Relaxed point defects in CoNi7Si8 (P-1)

Each is one defect in a periodic cell, named by the atoms that it adds and removes. Nearby atoms may have rearranged, and its site needn't be the most stable one. Unless it was free, the lattice is the bulk crystal's, which may come from another functional.

One interstitial H atom (Co2HNi14Si16), relaxed in r2SCAN with the lattice free:
33
Lattice="7.6197 -0.0346 -0.0014 -0.666 7.5779 0.0012 3.4779 3.7716 6.6189" pbc="T T T"
Ni 3.018 0.685 0.818
Si 5.283 0.884 0.84
Si 0.768 1.522 0.843
Ni 4.25 3.032 0.812
Ni 6.474 4.45 0.841
Si 1.111 4.698 0.817
Si 4.261 5.301 0.822
Ni 0.106 6.838 0.816
Si 2.732 2.249 2.469
Si 5.835 2.822 2.485
Ni 8.105 3.074 2.475
Ni 2.709 4.53 2.465
Si 6.195 6.08 2.457
Si 1.696 6.685 2.485
Ni 3.958 6.867 2.492
Co 6.188 8.315 2.474
Co 4.261 3.044 4.136
H 2.953 3.965 4.126
Ni 6.463 4.457 4.115
Si 8.67 4.704 4.127
Si 4.355 5.327 4.135
Ni 7.711 6.819 4.141
Ni 2.352 8.279 4.132
Si 4.62 8.503 4.117
Si 7.717 9.071 4.11
Ni 10.33 4.492 5.784
Si 6.192 6.04 5.805
Si 9.326 6.644 5.777
Ni 3.966 6.869 5.779
Ni 6.2 8.306 5.798
Si 9.668 9.783 5.793
Si 5.17 10.442 5.78
Ni 7.439 10.643 5.78

One interstitial He atom (Co4HeNi28Si32), relaxed in r2SCAN with the lattice free:
65
Lattice="4.1468 -3.8199 -6.6404 -8.2983 7.6415 0 6.9187 7.5231 0" pbc="T T T"
Ni 2.958 0.667 -5.805
Si 5.194 0.833 -5.809
Si 0.773 1.525 -5.814
He 6.739 2.45 -5.804
Ni 4.233 3.015 -5.807
Ni -1.156 4.499 -5.803
Ni 6.412 4.544 -5.796
Si 8.695 4.585 -5.793
Si 1.118 4.665 -5.799
Si -3.401 5.337 -5.787
Si 4.196 5.288 -5.79
Ni 0.085 6.815 -5.828
Ni 7.682 6.781 -5.827
Ni 2.333 8.238 -5.805
Si 4.572 8.449 -5.807
Si 0.213 9.065 -5.816
Ni 3.545 10.593 -5.812
Ni -0.76 0.767 -4.161
Co 2.686 4.516 -4.157
Co -4.925 4.591 -4.163
Ni -1.472 8.334 -4.152
Si 2.019 9.877 -4.15
Si 2.331 -0.965 -4.143
Si 2.7 2.28 -4.148
Si -1.785 2.902 -4.15
Ni 0.475 3.086 -4.136
Si 6.178 6.041 -4.106
Si -1.452 6.078 -4.148
Si 1.665 6.607 -4.147
Ni -3.7 6.91 -4.143
Ni 3.926 6.86 -4.136
Ni -0.193 10.674 -4.052
Si 5.761 2.873 -4.029
Ni 2.977 0.673 -2.498
Si 0.766 1.48 -2.493
Ni 6.463 4.445 -2.465
Ni -1.163 4.491 -2.502
Si 1.11 4.714 -2.515
Si 4.199 5.248 -2.518
Si -3.411 5.324 -2.511
Co 0.062 6.817 -2.548
Co 7.701 6.767 -2.48
Ni 2.303 8.266 -2.533
Si -3.06 8.491 -2.486
Si 4.568 8.463 -2.498
Si 0.08 9.044 -2.488
Ni 3.541 10.594 -2.481
Si 0.44 12.327 -2.501
Ni 4.193 3.002 -2.413
Si 6.181 6.026 -0.853
Si -1.433 6.068 -0.858
Si 1.597 6.691 -0.948
Ni 3.95 6.846 -0.913
Ni -0.204 10.678 -0.856
Ni -0.767 0.763 -0.82
Si 2.662 2.235 -0.81
Si -1.788 2.891 -0.83
Ni 0.466 3.084 -0.846
Ni 2.681 4.506 -0.824
Ni -4.909 4.58 -0.818
Si -5.95 6.725 -0.841
Ni -3.683 6.9 -0.839
Ni -1.454 8.327 -0.832
Si 1.995 9.837 -0.847
Si -2.454 10.464 -0.826

One interstitial N atom (Co4NNi28Si32), relaxed in r2SCAN with the lattice free:
65
Lattice="4.2092 -3.8807 -6.4482 -8.4132 7.7592 0.0094 7.0449 7.6721 -0.003" pbc="T T T"
Si 0.811 1.523 -5.652
Ni -0.958 4.188 -5.679
Ni 7.833 6.916 -5.68
Ni 0.256 7.062 -5.677
Si 4.677 8.569 -5.65
Ni 3.617 10.709 -5.684
Si 4.583 -2.272 -5.63
Ni 3.027 0.686 -5.636
Si 5.27 0.935 -5.643
Ni 4.301 3.071 -5.649
Ni 6.574 4.539 -5.634
Si 1.193 4.746 -5.644
Si 8.838 4.748 -5.642
Si 4.332 5.332 -5.625
N -2.097 5.688 -5.61
Ni 2.397 8.44 -5.633
Si 0.116 9.29 -5.648
Si -1.537 6.305 -4.05
Si 1.781 6.699 -4.069
Si 2.031 10.085 -4.064
Si 2.339 -0.934 -3.971
Ni -0.737 0.735 -3.992
Si 2.765 2.317 -3.999
Si -1.742 2.859 -4.037
Si 5.915 2.919 -4.013
Ni 0.549 3.082 -3.968
Co 2.776 4.572 -4.017
Co -5.04 4.661 -3.974
Si 6.314 6.153 -3.989
Ni 4.036 6.955 -4.035
Ni -1.48 8.543 -4.045
Ni -0.21 10.874 -4.004
Ni -3.85 7.125 -3.91
Ni -1.159 4.597 -2.553
Si 1.125 4.845 -2.479
Si -3.37 5.38 -2.516
Co 0.122 6.937 -2.528
Ni 2.351 8.398 -2.504
Si 4.59 8.633 -2.469
Ni 3.611 10.786 -2.479
Si 0.862 1.493 -2.356
Ni 6.565 4.514 -2.393
Si 4.31 5.338 -2.427
Si -3.098 8.695 -2.38
Si 0.142 9.19 -2.448
Si 0.395 12.54 -2.408
Ni 3.038 0.731 -2.299
Ni 4.316 3.068 -2.319
Co 7.835 6.909 -2.327
Ni -0.818 0.78 -0.887
Si -1.823 2.977 -0.869
Ni 0.391 3.241 -0.927
Ni -4.949 4.598 -0.867
Si -1.421 6.157 -0.872
Si 1.687 6.805 -0.854
Ni -3.654 6.949 -0.88
Ni 2.72 4.649 -0.791
Si 6.224 6.163 -0.828
Si -5.948 6.718 -0.832
Ni 3.981 6.996 -0.837
Ni -1.416 8.437 -0.841
Si 2.059 9.991 -0.839
Si -2.392 10.618 -0.779
Ni -0.153 10.827 -0.829
Si 2.667 2.403 -0.738

One interstitial P atom (Co4Ni28PSi32), relaxed in r2SCAN with the lattice free:
65
Lattice="4.1493 -3.8207 -6.7968 -8.297 7.6355 0.0089 6.8681 7.463 0.0021" pbc="T T T"
Si 5.25 0.854 -5.952
Si 0.871 1.515 -5.953
Ni 4.207 2.987 -5.951
Ni 7.645 6.713 -5.964
Ni 0.081 6.782 -5.956
Ni 3.426 10.543 -5.952
Si 4.591 -2.215 -5.942
Ni 2.999 0.659 -5.944
Ni -0.968 2.87 -5.938
Ni 6.412 4.401 -5.949
Si 1.1 4.52 -5.924
Si 8.684 4.544 -5.942
P -1.347 4.984 -5.932
Si 4.175 5.246 -5.925
Ni 2.231 8.205 -5.937
Si 4.473 8.4 -5.948
Si 0.051 9.077 -5.949
Ni -0.762 0.763 -4.293
Si 2.73 2.263 -4.251
Si 5.784 2.845 -4.266
Co 2.673 4.527 -4.257
Si 6.127 5.957 -4.263
Ni 3.891 6.827 -4.276
Ni -1.479 8.358 -4.256
Si 1.978 9.799 -4.25
Si 2.316 -0.972 -4.247
Co -4.931 4.572 -4.236
Si 1.615 6.603 -4.235
Ni -3.717 6.94 -4.22
Ni -0.245 10.62 -4.242
Ni 0.572 3.037 -4.072
Si -1.507 6.147 -4.014
Si -1.77 2.853 -3.924
Ni 3.009 0.663 -2.612
Ni 4.234 3.012 -2.562
Ni 6.39 4.401 -2.566
Si 1.131 4.74 -2.577
Si -3.423 5.279 -2.61
Si 4.156 5.273 -2.578
Co 7.598 6.69 -2.606
Ni 2.237 8.229 -2.551
Si 4.503 8.329 -2.554
Si 0.371 12.188 -2.574
Si 0.766 1.435 -2.519
Ni -1.13 4.478 -2.494
Co 0.092 6.822 -2.543
Si -3.038 8.512 -2.544
Si 0.037 9.064 -2.541
Ni 3.424 10.51 -2.48
Si 2.63 2.32 -1.059
Si -5.947 6.677 -1.147
Ni -3.578 6.849 -1.006
Ni -0.777 0.747 -0.883
Ni 0.448 3.118 -0.895
Si 6.136 5.95 -0.879
Si -1.409 6.057 -0.876
Si 1.612 6.664 -0.856
Ni 3.893 6.801 -0.854
Si -1.807 2.887 -0.845
Ni 2.666 4.536 -0.837
Ni -4.919 4.582 -0.81
Ni -1.475 8.338 -0.841
Si 1.938 9.767 -0.819
Si -2.52 10.463 -0.849
Ni -0.256 10.639 -0.834

One interstitial B atom (BCo4Ni28Si32), relaxed in r2SCAN with the lattice free:
65
Lattice="4.1077 -3.7949 -6.6959 -8.215 7.5875 0.0053 6.8899 7.5148 0" pbc="T T T"
Si 4.749 -2.215 -5.998
Ni 2.99 0.659 -5.874
Si 5.238 0.866 -5.874
Ni 4.22 2.998 -5.881
Ni 6.449 4.422 -5.871
Si 8.719 4.616 -5.862
Ni 7.675 6.743 -5.864
Ni 0.098 6.816 -5.904
Si 0.112 9.089 -5.877
Si 0.812 1.498 -5.846
Ni -3.323 3.076 -5.773
Ni -1.167 4.485 -5.767
Si 1.135 4.682 -5.826
Si 4.222 5.26 -5.835
Ni 2.306 8.223 -5.849
Si 4.551 8.403 -5.843
Si 2.345 -0.941 -4.173
Ni -0.703 0.678 -4.201
Si 2.737 2.253 -4.191
Si -1.654 2.713 -4.181
Si 5.78 2.865 -4.188
Ni 0.535 3.067 -4.171
Co -4.789 4.546 -4.184
Co 2.698 4.507 -4.194
B -2.73 4.587 -4.187
Si 6.174 5.95 -4.169
Si -1.251 6.146 -4.163
Si 1.66 6.61 -4.171
Ni 3.928 6.821 -4.19
Ni -3.605 6.854 -4.192
Ni -1.409 8.335 -4.192
Si 1.975 9.79 -4.188
Ni -0.169 10.648 -4.172
Ni -3.325 3.071 -2.587
Ni -1.164 4.471 -2.596
Ni 2.998 0.66 -2.511
Si 0.805 1.456 -2.53
Ni 4.221 2.995 -2.493
Ni 6.444 4.413 -2.498
Si 1.14 4.723 -2.55
Si 4.201 5.252 -2.54
Co 7.681 6.734 -2.527
Co 0.11 6.808 -2.478
Ni 2.315 8.227 -2.53
Si -2.972 8.445 -2.503
Si 4.562 8.394 -2.535
Si 0.107 9.051 -2.492
Si 0.5 12.248 -2.514
Si -3.48 5.364 -2.384
Ni -0.756 0.729 -0.885
Si -1.778 2.893 -0.871
Ni 0.479 3.116 -0.927
Ni 2.708 4.502 -0.85
Si -1.406 6.026 -0.873
Si 6.181 5.992 -0.854
Si 1.68 6.633 -0.853
Ni 3.935 6.83 -0.86
Si 2.688 2.224 -0.835
Ni -4.862 4.522 -0.777
Si -5.919 6.696 -0.822
Ni -3.649 6.902 -0.772
Ni -1.403 8.298 -0.814
Si 2.055 9.779 -0.847
Si -2.405 10.423 -0.837
Ni -0.156 10.63 -0.833

One interstitial O atom (Co4Ni28OSi32), relaxed in r2SCAN with the lattice free:
65
Lattice="4.2245 -3.8646 -6.3903 -8.4582 7.7349 -0.0053 7.1141 7.683 0.0003" pbc="T T T"
Ni 2.398 8.425 -5.762
Ni -3.39 3.103 -5.659
Ni 0.131 6.956 -5.746
Si 0.235 9.241 -5.679
Ni 0.837 -0.764 -5.577
Ni 3.074 0.685 -5.559
Si 0.862 1.525 -5.577
Ni -1.139 4.555 -5.601
Si 1.092 4.794 -5.641
Si 8.931 4.764 -5.568
Si -3.38 5.385 -5.61
Si 4.682 8.642 -5.619
Si 5.303 0.932 -5.537
Ni 4.359 3.081 -5.493
Si 4.454 5.358 -5.499
Ni 6.643 4.56 -5.414
Co -4.948 4.591 -4.091
Co 2.726 4.616 -4.125
Si 1.687 6.776 -4.067
Ni 3.921 7.071 -4.111
Ni -1.402 8.453 -4.08
Si 2.139 10.013 -4.056
Si 2.501 -1.017 -3.992
Ni -0.782 0.757 -4.006
Si 2.72 2.36 -3.994
Si -1.785 2.922 -4
Ni 0.497 3.141 -3.958
Si -1.4 6.205 -4.002
Ni -3.696 6.982 -3.982
Ni -0.08 10.781 -4.034
Si 6.069 2.852 -3.901
Si 6.373 6.207 -3.868
Co 0.931 -0.762 -2.386
Ni 3.091 0.682 -2.433
Si 0.833 1.466 -2.402
Ni 4.264 2.988 -2.378
Ni -1.132 4.564 -2.417
Si 1.143 4.833 -2.417
Si -3.413 5.32 -2.431
Si 3.779 5.428 -2.415
O 5.479 5.614 -2.395
Co 0.146 6.937 -2.392
Ni 2.396 8.39 -2.426
Si -3.06 8.612 -2.407
Si 4.65 8.617 -2.406
Si 0.171 9.172 -2.399
Ni 3.681 10.761 -2.387
Ni -1.443 12.092 -2.414
Si 0.683 12.475 -2.414
Si 6.356 6.2 -0.924
Si -2.371 10.583 -0.912
Ni -0.785 0.755 -0.807
Si 2.715 2.299 -0.808
Si -1.763 2.926 -0.811
Ni 0.51 3.145 -0.845
Si -1.424 6.179 -0.807
Si -5.94 6.762 -0.819
Ni -3.691 6.972 -0.839
Si 2.132 9.958 -0.75
Ni -0.075 10.781 -0.763
Ni -4.932 4.572 -0.714
Ni 2.743 4.596 -0.659
Si 1.699 6.816 -0.749
Ni 3.919 7.067 -0.707
Ni -1.405 8.445 -0.73

One interstitial C atom (CCo4Ni28Si32), relaxed in r2SCAN with the lattice free:
65
Lattice="4.1296 -3.7989 -6.7095 -8.2437 7.5794 0.0248 6.9307 7.524 0.0007" pbc="T T T"
Ni 0.161 6.781 -6.056
Si 5.253 0.886 -5.853
Ni 4.241 3.031 -5.879
Ni -1.131 4.429 -5.933
Si 1.163 4.636 -5.89
Si -3.373 5.294 -5.863
Ni 2.366 8.255 -5.881
Si 4.612 8.456 -5.856
Si 0.157 9.083 -5.873
Ni 3.58 10.56 -5.859
Ni 2.988 0.69 -5.833
Si 0.778 1.538 -5.848
Ni 6.483 4.454 -5.846
Si 8.756 4.637 -5.849
Si 4.247 5.295 -5.839
Ni 7.708 6.787 -5.849
Si 2.355 -0.956 -4.18
Ni -0.744 0.769 -4.195
Si 2.7 2.317 -4.199
Si -1.767 2.903 -4.179
Si 5.821 2.879 -4.186
Ni 0.484 3.121 -4.177
Co -4.869 4.534 -4.179
Co 2.671 4.568 -4.192
Si -1.569 5.81 -4.174
Si 6.2 6.031 -4.172
Si 1.721 6.666 -4.173
Ni -3.622 6.863 -4.182
C -0.15 6.923 -4.187
Ni 3.971 6.865 -4.191
Si 2.058 9.808 -4.186
Ni -0.146 10.628 -4.167
Ni -1.412 8.342 -4.109
Ni 2.98 0.698 -2.556
Si 0.766 1.505 -2.527
Ni 4.217 3.044 -2.529
Ni 6.478 4.453 -2.533
Si 1.149 4.695 -2.49
Si -3.398 5.29 -2.496
Si 4.224 5.295 -2.535
Co 7.712 6.782 -2.547
Ni 2.366 8.253 -2.5
Si 4.615 8.448 -2.514
Si -3.02 8.483 -2.491
Ni 3.581 10.559 -2.493
Si 0.506 12.26 -2.528
Ni -1.138 4.437 -2.435
Si 0.171 9.097 -2.449
Co 0.104 6.819 -2.347
Si 2.68 2.251 -0.879
Si 6.207 6.023 -0.887
Si -5.938 6.672 -0.864
Si -2.367 10.443 -0.883
Ni -0.747 0.759 -0.848
Si -1.783 2.876 -0.804
Ni 0.484 3.097 -0.837
Ni -4.867 4.549 -0.801
Ni 2.72 4.529 -0.819
Si -1.446 6.037 -0.815
Si 1.728 6.664 -0.808
Ni -3.658 6.87 -0.844
Ni 3.972 6.864 -0.844
Ni -1.397 8.312 -0.837
Si 2.076 9.805 -0.809
Ni -0.13 10.67 -0.822

One interstitial F atom (Co4FNi28Si32), relaxed in r2SCAN with the lattice free:
65
Lattice="4.1376 -3.8036 -6.6439 -8.302 7.6647 -0.0475 6.9437 7.5699 -0.0208" pbc="T T T"
Ni -1.143 4.521 -5.869
Ni 6.482 4.502 -5.851
Si 1.15 4.701 -5.883
Si 4.195 5.299 -5.855
Ni 7.682 6.79 -5.87
Ni 0.087 6.881 -5.874
Ni 2.292 8.306 -5.889
Si 4.555 8.493 -5.857
Si 0.066 9.154 -5.888
Ni 3.536 10.648 -5.903
Si 0.676 1.482 -5.798
Si 8.735 4.656 -5.844
Si -3.411 5.349 -5.841
Si 5.247 0.857 -5.736
Ni 2.934 0.426 -5.578
Ni 4.373 3.074 -5.634
Si -1.42 6.111 -4.255
Si -1.807 2.87 -4.233
Ni 0.474 3.088 -4.199
Co 2.686 4.538 -4.204
Si 6.188 6.052 -4.161
Si 1.712 6.628 -4.24
Ni -3.67 6.89 -4.156
Ni 3.949 6.892 -4.21
Ni 6.147 8.31 -4.178
Ni -1.428 8.385 -4.174
Si 2.032 9.894 -4.238
Ni -0.176 10.721 -4.206
Co 1.991 12.139 -4.238
Si 2.305 -1.043 -4.082
Si 2.674 2.278 -4.149
Si 5.896 2.877 -4.113
Ni -1.152 4.442 -2.698
Co 0.16 6.913 -2.653
Si -3.522 5.25 -2.564
Ni 2.333 8.295 -2.575
Si -3.139 8.61 -2.592
Si 0.17 9.146 -2.557
Si 0.429 12.334 -2.55
Ni 2.947 0.662 -2.51
Si 0.748 1.488 -2.502
Ni 4.201 3.064 -2.512
Ni 6.461 4.478 -2.505
Si 1.108 4.738 -2.545
Si 4.178 5.314 -2.548
Co 7.693 6.788 -2.485
Si 4.576 8.468 -2.51
Ni 3.554 10.593 -2.541
Si -1.671 6.394 -1.622
Ni -1.478 8.513 -1.025
Si -1.763 2.885 -0.868
Si 6.148 6.038 -0.868
Si -5.981 6.716 -0.892
Si 1.621 6.721 -0.87
Ni -3.738 6.924 -0.887
Ni 3.912 6.858 -0.859
Si 2.023 9.845 -0.869
Si -2.492 10.572 -0.913
Ni -0.194 10.713 -0.886
Ni 2.013 12.118 -0.863
Ni -0.768 0.73 -0.839
Si 2.685 2.26 -0.835
Ni 0.484 3.085 -0.827
Ni 2.669 4.536 -0.83
F -1.074 5.749 -0.239

One interstitial Cl atom (ClCo4Ni28Si32), relaxed in r2SCAN with the lattice free:
65
Lattice="4.1657 -3.8177 -6.7375 -8.3325 7.6424 -0.0008 6.9788 7.557 -0.0047" pbc="T T T"
Ni 3.504 10.645 -5.968
Ni 3.044 0.73 -5.863
Si 5.296 0.964 -5.907
Si 0.761 1.522 -5.899
Ni 4.322 3.11 -5.903
Ni 6.492 4.505 -5.886
Ni -1.101 4.564 -5.933
Si 8.759 4.675 -5.912
Si 1.155 4.789 -5.886
Si -3.425 5.341 -5.881
Si 4.298 5.385 -5.9
Ni 7.676 6.826 -5.86
Ni 0.154 6.936 -5.919
Ni 2.307 8.321 -5.91
Si 4.561 8.507 -5.88
Si 0.141 9.215 -5.892
Si -1.541 6.307 -4.571
Si -1.805 2.957 -4.485
Ni -0.763 0.761 -4.258
Ni 0.595 3.139 -4.315
Co -4.965 4.609 -4.279
Co 2.773 4.593 -4.286
Si 2.331 -0.925 -4.207
Si 2.769 2.335 -4.221
Si 5.875 2.935 -4.198
Si 6.221 6.073 -4.165
Si 1.706 6.675 -4.204
Ni 3.971 6.919 -4.216
Ni -3.723 6.984 -4.236
Ni -1.424 8.471 -4.227
Si 2.047 9.922 -4.217
Ni -0.181 10.754 -4.204
Ni 3.048 0.713 -2.55
Si 1.34 4.647 -2.554
Si 4.227 5.325 -2.56
Ni 2.325 8.324 -2.553
Si 0.457 12.35 -2.552
Co 0.8 -0.733 -2.531
Si 0.896 1.497 -2.532
Ni -0.998 2.59 -2.539
Ni 4.274 3.07 -2.532
Ni 6.514 4.5 -2.534
Cl -1.255 5.317 -2.531
Si -3.872 5.416 -2.543
Co 0.2 6.903 -2.536
Si 4.571 8.441 -2.538
Si -3.02 8.572 -2.535
Si 0.118 9.162 -2.533
Ni 3.507 10.671 -2.518
Si 2.765 2.299 -0.854
Si 6.198 6.064 -0.908
Si 1.703 6.715 -0.867
Si -6.007 6.763 -0.861
Ni 3.964 6.907 -0.865
Si 2.041 9.877 -0.854
Si -2.452 10.574 -0.875
Ni -0.173 10.757 -0.86
Ni -0.763 0.757 -0.82
Ni 0.6 3.134 -0.753
Ni -4.962 4.592 -0.757
Ni 2.784 4.579 -0.785
Ni -3.731 6.969 -0.84
Ni -1.426 8.464 -0.845
Si -1.802 2.938 -0.591
Si -1.55 6.297 -0.498
